Relaxed structures from a DFT study of pyridine adsorbed on amorphous SiO2 with 2.1 OSiMe3 and 2.1 OH per nm²

They can include metastable forms and reference structures, such as a clean host or a free molecule. Learned potentials proposed many of the starting structures, and made any amorphous part.

A slab (C14H41NO60Si32), relaxed in r2SCAN+rVV10 with the first 34 atoms held:
148
Lattice="12.0481 0 0 -0.1842 12.0409 0 0 0 35" pbc="T T F"
H 6.495 8.504 5
H 1.397 2.37 5.221
H 5.891 4.253 5.189
H 11.44 11.547 5.236
O 0.269 11.591 5.618
O 0.771 2.226 5.933
O 8.161 3.645 6.092
H 10.633 4.226 6.212
Si 6.606 3.958 6.436
Si 6.571 8.685 6.449
Si 0.771 0.764 6.654
O 7.192 10.182 6.744
H 2.94 4.14 6.884
Si 9.444 3.98 7.027
O 5.941 2.668 7.147
O 7.549 7.546 7.092
O 5.076 8.57 7.086
O 2.237 0.405 7.21
O 6.488 5.182 7.481
O 9.145 0.083 7.704
O 11.695 0.874 7.784
O 9.067 5.368 7.81
O 3.884 10.753 7.875
O 9.703 2.679 7.951
Si 7.654 6.183 7.968
Si 7.948 10.878 8
Si 3.326 0.06 8.346
Si 10.2 1.178 8.301
Si 4.285 9.267 8.312
O 8.806 9.659 8.647
O 2.967 8.441 8.835
O 6.863 11.426 9.101
O 5.329 9.28 9.562
O 2.308 11.819 9.685
Si 3.013 4.298 8.332
O 3.02 5.894 8.464
O 4.473 1.162 8.66
Si 5.365 2.514 8.666
O 4.381 3.742 8.99
O 1.8 3.612 9.163
O 7.316 6.461 9.519
Si 2.858 7.022 9.577
O 6.537 2.616 9.795
O 10.339 1.099 9.904
Si 9.186 9.472 10.214
O 1.419 6.796 10.29
O 10.665 10.027 10.454
O 11.729 3.267 10.562
O 4.141 7.03 10.583
Si 1.295 3.322 10.679
O 9.011 7.966 10.743
Si 7.093 11.493 10.702
O 9.039 3.163 10.807
Si 10.454 2.353 10.94
Si 4.982 8.392 10.918
Si 7.599 2.432 11.01
Si 7.678 7.061 10.97
Si 2.003 0.304 11.128
O 7.954 0.856 11.056
O 8.148 10.344 11.108
O 1.978 1.936 11.218
O 0.306 11.854 11.323
O 6.418 7.954 11.523
O 1.679 4.583 11.659
Si 1.153 6.127 11.748
Si 11.424 10.621 11.746
O 5.832 11.332 11.704
O 3.989 9.248 11.868
O 8.004 5.92 12.04
O 0.302 9.389 12.236
O 11.675 6.182 12.301
O 2.731 11.616 12.259
O 10.758 1.798 12.419
O 7.048 2.753 12.501
O 1.918 7.177 12.751
O 10.35 11.216 12.825
Si 3.358 10.28 12.945
H 7.829 10.143 13.16
Si 1.124 8.502 13.311
Si 5.934 11.297 13.355
Si 10.29 0.673 13.471
Si 8.46 5.766 13.596
O 8.745 1.012 13.81
Si 7.364 1.863 13.842
O 9.134 4.296 13.775
Si 11.244 6.556 13.849
O 7.166 10.364 13.826
O 6.192 0.752 13.937
O 9.662 6.859 13.874
O 2.262 9.505 13.874
O 4.545 10.719 13.934
O 0.003 7.919 14.325
H 4.181 3.193 14.601
H 8.867 3.881 14.606
H 5.082 4.718 14.569
O 7.258 5.925 14.626
O 11.157 0.747 14.821
O 11.721 5.373 14.813
H 6.717 6.731 14.921
O 7.307 2.757 15.181
C 4.687 3.938 15.221
H 3.978 7.17 15.247
H 10.416 9.678 15.327
H 1.881 3.5 15.682
N 5.864 7.876 15.672
H 8.971 10.623 15.698
H 0.374 2.596 15.757
C 4.536 7.921 15.798
H 1.161 10.902 15.827
H 3.941 4.386 15.883
C 9.981 10.379 16.043
Si 6.058 3.175 16.218
H 7.671 8.719 16.165
Si 10.999 11.925 16.242
H 5.064 0.902 16.337
C 0.968 3.358 16.265
C 6.598 8.79 16.308
Si 0.019 4.948 16.366
H 1.98 6.432 16.592
H 2.812 8.882 16.634
C 3.892 8.875 16.571
C 0.729 11.522 16.616
H 1.518 0.387 16.696
H 9.849 3.953 16.827
H 7.152 5.236 17.021
H 9.892 9.861 17.004
C 5.459 1.619 17.06
C 1.047 6.296 17.145
H 0.518 7.252 17.144
C 6.04 9.788 17.091
H 9.86 5.674 17.211
C 4.659 9.83 17.225
H 9.416 1.267 17.263
H 1.253 2.981 17.251
C 10.448 4.753 17.267
C 6.752 4.336 17.49
C 10.419 0.951 17.566
H 6.268 1.135 17.614
H 6.677 10.519 17.572
H 0.812 10.973 17.559
H 4.665 1.857 17.774
H 11.007 1.85 17.758
H 4.185 10.603 17.818
H 7.55 3.862 18.067
H 5.967 4.633 18.191
H 1.307 6.053 18.178
H 10.589 4.513 18.324
H 10.329 0.402 18.507

A slab (C14H41NO60Si32), relaxed in r2SCAN+rVV10 with the first 34 atoms held:
148
Lattice="12.0481 0 0 -0.1842 12.0409 0 0 0 35" pbc="T T F"
H 6.495 8.504 5
H 1.397 2.37 5.221
H 5.891 4.253 5.189
H 11.44 11.547 5.236
O 0.269 11.591 5.618
O 0.771 2.226 5.933
O 8.161 3.645 6.092
H 10.633 4.226 6.212
Si 6.606 3.958 6.436
Si 6.571 8.685 6.449
Si 0.771 0.764 6.654
O 7.192 10.182 6.744
H 2.94 4.14 6.884
Si 9.444 3.98 7.027
O 5.941 2.668 7.147
O 7.549 7.546 7.092
O 5.076 8.57 7.086
O 2.237 0.405 7.21
O 6.488 5.182 7.481
O 9.145 0.083 7.704
O 11.695 0.874 7.784
O 9.067 5.368 7.81
O 3.884 10.753 7.875
O 9.703 2.679 7.951
Si 7.654 6.183 7.968
Si 7.948 10.878 8
Si 3.326 0.06 8.346
Si 10.2 1.178 8.301
Si 4.285 9.267 8.312
O 8.806 9.659 8.647
O 2.967 8.441 8.835
O 6.863 11.426 9.101
O 5.329 9.28 9.562
O 2.308 11.819 9.685
Si 3.014 4.295 8.331
O 3.022 5.892 8.46
O 4.471 1.162 8.658
Si 5.365 2.512 8.666
O 4.381 3.741 8.99
O 1.8 3.608 9.161
O 7.309 6.466 9.516
Si 2.862 7.02 9.572
O 6.534 2.611 9.796
O 10.342 1.095 9.905
Si 9.181 9.469 10.216
O 1.42 6.794 10.281
O 10.661 10.019 10.467
O 11.728 3.27 10.563
O 4.142 7.029 10.581
Si 1.295 3.318 10.675
O 9.004 7.964 10.749
Si 7.088 11.496 10.702
O 9.036 3.16 10.778
Si 10.45 2.356 10.934
Si 4.981 8.394 10.919
Si 7.596 2.439 11.013
Si 7.67 7.057 10.97
Si 1.999 0.295 11.131
O 7.942 0.859 11.076
O 8.144 10.345 11.105
O 1.966 1.928 11.218
O 0.308 11.832 11.34
O 6.414 7.953 11.526
O 1.688 4.579 11.654
Si 1.167 6.125 11.739
O 5.82 11.318 11.689
Si 11.399 10.621 11.768
O 3.985 9.243 11.871
O 7.986 5.903 12.027
O 11.69 6.169 12.301
O 0.24 9.377 12.301
O 2.735 11.614 12.259
O 10.749 1.814 12.421
O 7.062 2.798 12.499
O 1.924 7.183 12.738
O 10.313 11.24 12.82
Si 3.363 10.281 12.948
H 7.827 10.164 13.146
Si 1.124 8.492 13.326
Si 5.935 11.318 13.341
Si 10.268 0.695 13.478
O 9.212 4.214 13.603
Si 8.502 5.681 13.556
O 8.74 1.065 13.848
Si 11.255 6.53 13.845
O 7.173 10.395 13.817
O 6.192 0.781 13.885
Si 7.355 1.918 13.859
O 9.67 6.806 13.877
O 2.259 9.506 13.871
O 4.551 10.728 13.931
H 10.012 4.147 14.136
H 4.09 3.247 14.41
H 5.052 4.732 14.357
O 0.041 7.853 14.361
O 7.318 5.779 14.612
O 11.159 0.751 14.817
O 11.649 5.278 14.783
H 6.728 6.565 14.837
C 4.596 3.998 15.023
O 7.194 2.772 15.2
H 3.932 7.061 15.158
H 10.442 9.669 15.283
H 3.836 4.507 15.623
N 5.834 7.743 15.554
H 8.97 10.579 15.632
C 4.508 7.803 15.704
H 0.374 2.576 15.818
H 1.848 3.533 15.919
H 1.149 10.928 15.871
H 7.656 8.567 16.026
C 9.977 10.355 15.995
Si 5.886 3.222 16.123
H 4.82 0.978 16.181
C 6.586 8.646 16.185
Si 10.963 11.918 16.234
C 0.877 3.36 16.388
Si 11.916 4.915 16.388
C 3.886 8.757 16.495
H 9.654 3.921 16.65
H 2.807 8.775 16.577
H 1.764 6.467 16.681
C 0.686 11.533 16.656
H 1.465 0.401 16.767
C 5.18 1.688 16.929
H 9.881 9.827 16.95
H 6.93 5.274 17.013
C 6.05 9.645 16.984
H 9.66 5.622 17.094
H 0.249 7.257 17.128
C 4.673 9.699 17.143
H 9.322 1.216 17.202
C 10.236 4.695 17.159
C 0.803 6.317 17.181
H 1.055 2.99 17.401
C 6.49 4.377 17.448
C 10.32 0.919 17.538
H 5.933 1.185 17.541
H 6.703 10.367 17.458
H 4.342 1.948 17.582
H 0.75 10.971 17.593
H 4.217 10.474 17.749
H 10.88 1.829 17.756
H 7.245 3.892 18.071
H 5.664 4.676 18.1
H 10.302 4.418 18.214
H 1.009 6.101 18.232
H 10.209 0.362 18.471

A slab (C14H41NO60Si32), relaxed in r2SCAN+rVV10 with the first 34 atoms held:
148
Lattice="12.0481 0 0 -0.1842 12.0409 0 0 0 35" pbc="T T F"
H 6.495 8.504 5
H 1.397 2.37 5.221
H 5.891 4.253 5.189
H 11.44 11.547 5.236
O 0.269 11.591 5.618
O 0.771 2.226 5.933
O 8.161 3.645 6.092
H 10.633 4.226 6.212
Si 6.606 3.958 6.436
Si 6.571 8.685 6.449
Si 0.771 0.764 6.654
O 7.192 10.182 6.744
H 2.94 4.14 6.884
Si 9.444 3.98 7.027
O 5.941 2.668 7.147
O 7.549 7.546 7.092
O 5.076 8.57 7.086
O 2.237 0.405 7.21
O 6.488 5.182 7.481
O 9.145 0.083 7.704
O 11.695 0.874 7.784
O 9.067 5.368 7.81
O 3.884 10.753 7.875
O 9.703 2.679 7.951
Si 7.654 6.183 7.968
Si 7.948 10.878 8
Si 3.326 0.06 8.346
Si 10.2 1.178 8.301
Si 4.285 9.267 8.312
O 8.806 9.659 8.647
O 2.967 8.441 8.835
O 6.863 11.426 9.101
O 5.329 9.28 9.562
O 2.308 11.819 9.685
Si 3.015 4.294 8.33
O 3.017 5.89 8.452
O 4.47 1.164 8.661
Si 5.363 2.514 8.662
O 4.385 3.746 8.99
O 1.811 3.589 9.159
O 7.328 6.416 9.537
Si 2.852 7.016 9.567
O 6.543 2.621 9.781
O 10.341 1.091 9.908
Si 9.204 9.48 10.217
O 1.407 6.769 10.267
O 10.679 10.026 10.528
O 11.747 3.252 10.569
O 4.139 7.023 10.569
Si 1.314 3.307 10.679
O 9.019 7.96 10.701
Si 7.103 11.473 10.71
O 9.051 3.169 10.771
Si 10.461 2.35 10.933
Si 4.969 8.393 10.907
Si 7.611 2.441 10.983
Si 7.673 7.088 10.961
Si 2.007 0.28 11.135
O 7.919 0.86 11.089
O 8.183 10.36 11.091
O 1.977 1.914 11.228
O 0.327 11.81 11.394
O 6.417 7.995 11.483
O 1.718 4.569 11.646
Si 1.181 6.114 11.742
O 5.851 11.259 11.714
Si 11.397 10.618 11.85
O 3.98 9.23 11.868
O 7.957 6.065 12.173
O 2.77 11.596 12.236
O 10.708 1.841 12.438
O 11.725 6.11 12.352
O 0.198 9.36 12.416
O 7.101 2.832 12.476
O 1.96 7.197 12.686
O 10.36 11.291 12.923
Si 3.37 10.263 12.95
Si 1.159 8.459 13.367
Si 5.949 11.271 13.359
Si 10.271 0.748 13.545
Si 8.267 6.493 13.728
Si 7.314 1.91 13.81
O 9.757 7.151 13.775
O 6.186 0.763 13.862
O 8.732 1.134 13.911
H 4.11 2.789 13.907
H 4.715 4.449 13.861
Si 11.238 6.538 13.865
O 2.283 9.494 13.887
O 7.182 10.37 13.853
O 4.548 10.713 13.939
H 7.16 8.468 13.968
H 1.918 0.383 14.128
O 7.207 7.56 14.319
O 0.177 7.732 14.43
C 4.344 3.661 14.522
H 7.773 4.428 14.676
O 8.331 5.219 14.696
O 11.345 5.277 14.848
H 7.594 10.607 14.754
O 11.102 0.912 14.908
H 3.409 4.019 14.961
O 7.049 2.879 15.082
C 1.864 0.652 15.181
H 11.357 10.024 15.176
H 2.062 1.725 15.251
H 2.671 0.125 15.696
Si 5.591 3.267 15.844
Si 0.204 0.258 15.91
C 11.726 10.48 16.096
H 4.98 0.91 16.279
H 10.348 2.774 16.261
H 6.191 5.63 16.308
H 7.985 8.732 16.328
N 8.089 10.786 16.287
H 8.41 0.8 16.415
H 0.572 9.933 16.405
Si 11.211 5.088 16.491
H 1.375 3.985 16.607
H 9.07 3.917 16.681
C 5.091 1.809 16.888
C 10.107 3.643 16.875
C 5.936 4.752 16.906
H 1.511 5.719 16.901
H 9.439 6.746 16.89
C 8.144 9.618 16.935
H 10.959 10.32 16.86
H 11.024 7.536 16.96
C 8.263 11.915 16.979
C 0.905 4.833 17.112
C 10.471 6.634 17.233
H 4.135 2.001 17.382
H 5.049 4.993 17.499
C 0.12 1.037 17.6
H 0.37 2.097 17.592
H 6.76 4.564 17.599
H 5.834 1.608 17.664
H 10.205 3.356 17.926
H 11.189 0.918 18.065
H 0.852 0.527 18.235
H 0.94 4.646 18.188
H 10.456 6.564 18.325
C 8.385 9.533 18.298
C 8.491 11.921 18.347
H 8.436 8.564 18.776
H 8.803 0.822 18.866
C 8.558 10.708 19.018
H 8.742 10.678 20.085

A slab (C14H41NO60Si32), relaxed in r2SCAN+rVV10 with the first 34 atoms held:
148
Lattice="12.0481 0 0 -0.1842 12.0409 0 0 0 35" pbc="T T F"
H 6.495 8.504 5
H 1.397 2.37 5.221
H 5.891 4.253 5.189
H 11.44 11.547 5.236
O 0.269 11.591 5.618
O 0.771 2.226 5.933
O 8.161 3.645 6.092
H 10.633 4.226 6.212
Si 6.606 3.958 6.436
Si 6.571 8.685 6.449
Si 0.771 0.764 6.654
O 7.192 10.182 6.744
H 2.94 4.14 6.884
Si 9.444 3.98 7.027
O 5.941 2.668 7.147
O 7.549 7.546 7.092
O 5.076 8.57 7.086
O 2.237 0.405 7.21
O 6.488 5.182 7.481
O 9.145 0.083 7.704
O 11.695 0.874 7.784
O 9.067 5.368 7.81
O 3.884 10.753 7.875
O 9.703 2.679 7.951
Si 7.654 6.183 7.968
Si 7.948 10.878 8
Si 3.326 0.06 8.346
Si 10.2 1.178 8.301
Si 4.285 9.267 8.312
O 8.806 9.659 8.647
O 2.967 8.441 8.835
O 6.863 11.426 9.101
O 5.329 9.28 9.562
O 2.308 11.819 9.685
Si 3.013 4.295 8.332
O 3.015 5.892 8.455
O 4.473 1.162 8.66
Si 5.364 2.514 8.666
O 4.384 3.744 8.99
O 1.805 3.597 9.161
O 7.314 6.442 9.525
Si 2.855 7.017 9.572
O 6.538 2.614 9.798
O 10.341 1.097 9.907
Si 9.208 9.474 10.209
O 1.418 6.779 10.286
O 10.688 10.02 10.473
O 11.741 3.26 10.576
O 4.148 7.021 10.568
Si 1.31 3.315 10.683
O 9.013 7.965 10.717
Si 7.103 11.476 10.701
O 9.043 3.163 10.799
Si 10.46 2.352 10.94
Si 4.969 8.392 10.91
Si 7.604 2.429 11.006
Si 7.672 7.079 10.959
Si 2.016 0.289 11.142
O 7.937 0.849 11.077
O 8.181 10.354 11.102
O 1.978 1.922 11.222
O 0.331 11.816 11.382
O 6.415 7.981 11.507
O 1.718 4.575 11.652
O 5.851 11.262 11.699
Si 1.187 6.121 11.759
O 3.963 9.239 11.847
Si 11.412 10.604 11.795
O 7.984 5.995 12.099
O 0.223 9.352 12.344
O 2.778 11.625 12.26
O 10.723 1.821 12.435
O 11.728 6.133 12.356
O 7.085 2.767 12.508
O 1.958 7.198 12.719
O 10.309 11.242 12.829
Si 3.361 10.267 12.945
H 7.964 10.249 13.312
Si 5.949 11.214 13.345
Si 1.15 8.477 13.356
Si 10.279 0.695 13.5
Si 8.334 6.222 13.683
Si 7.324 1.838 13.837
O 9.737 7.037 13.791
O 7.151 10.235 13.833
O 6.205 0.682 13.884
O 8.738 1.046 13.881
H 4.237 3.529 13.897
Si 11.266 6.543 13.886
O 2.258 9.527 13.874
O 4.569 10.645 13.934
H 5.264 4.954 14.085
H 6.966 7.97 14.119
O 8.598 4.836 14.427
O 7.16 7.07 14.41
O 0.113 7.825 14.408
C 4.664 4.22 14.63
H 7.934 4.186 14.706
O 11.163 0.756 14.833
O 11.52 5.317 14.868
O 7.081 2.77 15.132
H 3.838 4.764 15.096
H 10.588 9.667 15.241
H 9.079 10.461 15.712
H 0.505 2.671 15.807
H 5.196 6.841 15.841
H 4.454 1.171 15.854
Si 5.682 3.328 15.906
H 1.264 11.05 15.902
H 1.857 3.787 16.017
C 10.123 10.299 16
Si 11.018 11.915 16.249
C 4.832 7.752 16.3
C 0.895 3.476 16.433
Si 11.761 4.912 16.459
N 3.514 7.837 16.489
H 6.785 8.626 16.471
C 4.777 1.872 16.627
C 5.725 8.759 16.648
H 1.472 0.571 16.726
H 9.635 3.649 16.661
C 0.761 11.657 16.659
H 6.861 5.305 16.804
H 1.41 6.65 16.928
H 10.116 9.733 16.936
C 3.047 8.964 17.03
H 3.888 2.216 17.164
C 6.298 4.471 17.23
C 10.117 4.463 17.205
H 9.444 5.322 17.171
H 1.971 9.008 17.172
C 5.223 9.926 17.205
H 9.325 1.116 17.272
H 5.407 1.33 17.337
H 11.829 7.233 17.303
H 1.075 3.081 17.436
C 0.445 6.366 17.355
C 3.853 10.034 17.396
H 5.887 10.739 17.477
C 10.342 0.853 17.576
H 0.866 11.147 17.62
H 10.871 1.779 17.804
H 5.464 4.892 17.797
H 3.412 10.932 17.811
H 6.955 3.947 17.929
H 10.227 4.163 18.251
H 0.6 6.129 18.412
H 10.274 0.268 18.497

A slab (C14H41NO60Si32), relaxed in r2SCAN+rVV10 with the first 34 atoms held:
148
Lattice="12.0481 0 0 -0.1842 12.0409 0 0 0 35" pbc="T T F"
H 6.495 8.504 5
H 1.397 2.37 5.221
H 5.891 4.253 5.189
H 11.44 11.547 5.236
O 0.269 11.591 5.618
O 0.771 2.226 5.933
O 8.161 3.645 6.092
H 10.633 4.226 6.212
Si 6.606 3.958 6.436
Si 6.571 8.685 6.449
Si 0.771 0.764 6.654
O 7.192 10.182 6.744
H 2.94 4.14 6.884
Si 9.444 3.98 7.027
O 5.941 2.668 7.147
O 7.549 7.546 7.092
O 5.076 8.57 7.086
O 2.237 0.405 7.21
O 6.488 5.182 7.481
O 9.145 0.083 7.704
O 11.695 0.874 7.784
O 9.067 5.368 7.81
O 3.884 10.753 7.875
O 9.703 2.679 7.951
Si 7.654 6.183 7.968
Si 7.948 10.878 8
Si 3.326 0.06 8.346
Si 10.2 1.178 8.301
Si 4.285 9.267 8.312
O 8.806 9.659 8.647
O 2.967 8.441 8.835
O 6.863 11.426 9.101
O 5.329 9.28 9.562
O 2.308 11.819 9.685
Si 3.015 4.297 8.331
O 3.025 5.894 8.451
O 4.473 1.162 8.661
Si 5.365 2.514 8.666
O 4.382 3.743 8.99
O 1.804 3.607 9.162
O 7.319 6.438 9.529
Si 2.857 7.017 9.569
O 6.533 2.616 9.803
O 10.335 1.091 9.906
Si 9.204 9.473 10.211
O 1.414 6.779 10.27
O 10.684 10.021 10.473
O 11.735 3.251 10.563
O 4.144 7.023 10.571
Si 1.302 3.317 10.679
O 9.01 7.964 10.72
Si 7.103 11.477 10.702
O 9.041 3.165 10.79
Si 10.453 2.349 10.935
Si 4.969 8.394 10.909
Si 7.604 2.432 11.008
Si 7.667 7.08 10.965
Si 2.012 0.296 11.138
O 7.934 0.852 11.076
O 8.182 10.357 11.104
O 1.983 1.93 11.22
O 0.32 11.84 11.363
O 6.413 7.989 11.502
O 1.685 4.578 11.656
Si 1.161 6.127 11.74
O 5.853 11.265 11.705
O 3.963 9.247 11.841
Si 11.417 10.617 11.783
O 7.959 6.008 12.122
O 11.69 6.176 12.308
O 0.264 9.378 12.307
O 2.759 11.622 12.265
O 10.714 1.824 12.432
O 7.103 2.77 12.516
O 1.945 7.184 12.712
O 10.329 11.24 12.839
Si 3.363 10.269 12.942
Si 1.15 8.482 13.331
H 7.984 10.282 13.391
Si 5.951 11.223 13.352
Si 10.293 0.695 13.506
Si 8.296 6.266 13.708
Si 7.343 1.835 13.842
Si 11.232 6.582 13.842
O 9.706 7.079 13.786
O 6.209 0.693 13.886
O 8.746 1.024 13.88
O 2.28 9.497 13.872
O 7.139 10.235 13.855
O 4.567 10.654 13.935
H 4.316 3.619 13.965
H 5.343 5.041 14.205
H 6.995 8.047 14.21
O 7.123 7.116 14.431
O 0.092 7.846 14.367
O 8.583 4.892 14.468
H 7.944 4.202 14.704
C 4.749 4.282 14.719
O 11.189 0.793 14.823
O 11.517 5.337 14.798
O 7.133 2.77 15.138
H 3.928 4.806 15.216
H 10.785 9.728 15.186
H 0.575 2.694 15.409
H 1.922 3.816 15.562
H 1.816 0.617 15.718
H 1.539 10.893 15.741
H 2.029 6.374 15.846
H 4.479 1.237 15.901
Si 5.773 3.349 15.962
H 9.415 10.44 16.047
C 1.023 3.446 16.061
C 10.5 10.299 16.07
C 1.183 11.802 16.227
Si 11.372 11.935 16.185
Si 11.847 4.811 16.322
H 9.823 3.479 16.55
H 2.597 8.68 16.465
C 4.853 1.905 16.68
H 6.886 5.369 16.848
C 1.854 6.617 16.901
H 10.738 9.675 16.937
H 1.326 2.962 16.991
C 10.27 4.286 17.134
H 9.551 5.106 17.15
C 1.925 8.11 17.095
N 0.501 6.113 17.248
H 5.488 1.32 17.349
H 3.995 2.257 17.26
C 6.46 4.46 17.278
H 1.563 11.798 17.252
H 3.911 6.318 17.479
H 9.855 1.027 17.586
H 2.922 4.846 17.604
C 10.923 0.81 17.676
H 11.446 1.752 17.839
H 7.245 3.95 17.841
C 2.927 5.929 17.75
H 5.68 4.755 17.982
C 1.226 8.67 18.092
H 10.417 3.927 18.154
C 11.934 6.695 18.334
H 1.328 9.728 18.307
H 11.061 0.193 18.568
H 11.088 6.156 18.744
H 2.753 6.144 18.806
C 0.261 7.896 18.832
H 11.792 8.308 19.686

A slab (C9H36O60Si32), relaxed in r2SCAN+rVV10 with the first 34 atoms held:
137
Lattice="12.0481 0 0 -0.1842 12.0409 0 0 0 31" pbc="T T F"
H 6.495 8.504 5
H 1.397 2.37 5.221
H 5.891 4.253 5.189
H 11.44 11.547 5.236
O 0.269 11.591 5.618
O 0.771 2.226 5.933
O 8.161 3.645 6.092
H 10.633 4.226 6.212
Si 6.606 3.958 6.436
Si 6.571 8.685 6.449
Si 0.771 0.764 6.654
O 7.192 10.182 6.744
H 2.94 4.14 6.884
Si 9.444 3.98 7.027
O 5.941 2.668 7.147
O 7.549 7.546 7.092
O 5.076 8.57 7.086
O 2.237 0.405 7.21
O 6.488 5.182 7.481
O 9.145 0.083 7.704
O 11.695 0.874 7.784
O 9.067 5.368 7.81
O 3.884 10.753 7.875
O 9.703 2.679 7.951
Si 7.654 6.183 7.968
Si 7.948 10.878 8
Si 3.326 0.06 8.346
Si 10.2 1.178 8.301
Si 4.285 9.267 8.312
O 8.806 9.659 8.647
O 2.967 8.441 8.835
O 6.863 11.426 9.101
O 5.329 9.28 9.562
O 2.308 11.819 9.685
Si 3.015 4.294 8.331
O 3.024 5.891 8.457
O 4.472 1.161 8.658
Si 5.365 2.512 8.665
O 4.381 3.741 8.991
O 1.801 3.603 9.157
O 7.302 6.467 9.514
Si 2.86 7.019 9.569
O 6.539 2.614 9.79
O 10.342 1.099 9.907
Si 9.187 9.476 10.216
O 1.416 6.786 10.274
O 10.668 10.02 10.483
O 11.732 3.271 10.566
O 4.14 7.029 10.578
Si 1.301 3.316 10.675
O 9.003 7.967 10.739
Si 7.091 11.493 10.704
O 9.036 3.166 10.785
Si 10.451 2.36 10.936
Si 4.975 8.396 10.918
Si 7.595 2.44 11.012
Si 7.668 7.069 10.958
Si 2.002 0.291 11.135
O 7.938 0.861 11.077
O 8.154 10.351 11.104
O 1.969 1.925 11.217
O 0.311 11.83 11.356
O 6.408 7.95 11.53
O 1.705 4.578 11.647
Si 1.179 6.122 11.738
O 5.832 11.3 11.698
Si 11.392 10.629 11.791
O 3.983 9.244 11.87
O 7.989 5.914 12.018
O 11.71 6.14 12.321
O 0.218 9.384 12.348
O 2.742 11.612 12.26
O 10.738 1.833 12.43
O 7.053 2.806 12.492
O 1.93 7.197 12.719
O 10.298 11.264 12.828
Si 3.365 10.279 12.955
Si 1.134 8.491 13.342
H 7.908 10.25 13.275
Si 5.938 11.301 13.351
Si 10.259 0.719 13.495
Si 8.503 5.758 13.548
O 9.103 4.266 13.738
O 9.694 6.846 13.841
O 6.19 0.773 13.867
O 8.729 1.092 13.861
Si 7.33 1.928 13.858
Si 11.274 6.523 13.858
O 2.27 9.502 13.881
O 7.146 10.35 13.856
O 4.555 10.713 13.939
H 9.931 4.205 14.23
H 5.091 4.755 14.185
H 4.045 3.332 14.263
O 0.074 7.825 14.381
H 6.805 6.856 14.485
O 7.282 6.027 14.578
O 11.151 0.779 14.828
O 11.587 5.266 14.816
C 4.572 4.078 14.865
O 7.119 2.794 15.183
H 10.52 9.694 15.236
H 3.82 4.661 15.404
H 9.026 10.518 15.695
H 1.211 10.998 15.845
H 0.454 2.628 15.868
Si 5.773 3.273 16.044
H 1.865 3.669 16.043
C 10.063 10.336 15.991
H 4.628 1.071 16.072
Si 11.001 11.925 16.239
Si 11.832 4.925 16.435
C 0.886 3.434 16.466
H 9.624 3.787 16.639
C 0.739 11.596 16.63
H 1.493 0.481 16.728
C 4.984 1.775 16.826
H 1.543 6.631 16.793
H 6.838 5.312 16.941
H 10.039 9.773 16.928
C 10.144 4.603 17.149
H 9.516 5.494 17.059
H -0.044 7.278 17.201
H 9.34 1.166 17.259
C 0.585 6.388 17.258
H 4.128 2.073 17.439
C 6.365 4.43 17.372
H 5.687 1.247 17.476
H 1.041 3.063 17.482
C 10.353 0.89 17.567
H 0.837 11.042 17.567
H 10.897 1.809 17.787
H 7.093 3.933 18.017
H 5.532 4.755 18
H 10.196 4.344 18.21
H 0.771 6.174 18.314
H 10.275 0.316 18.493
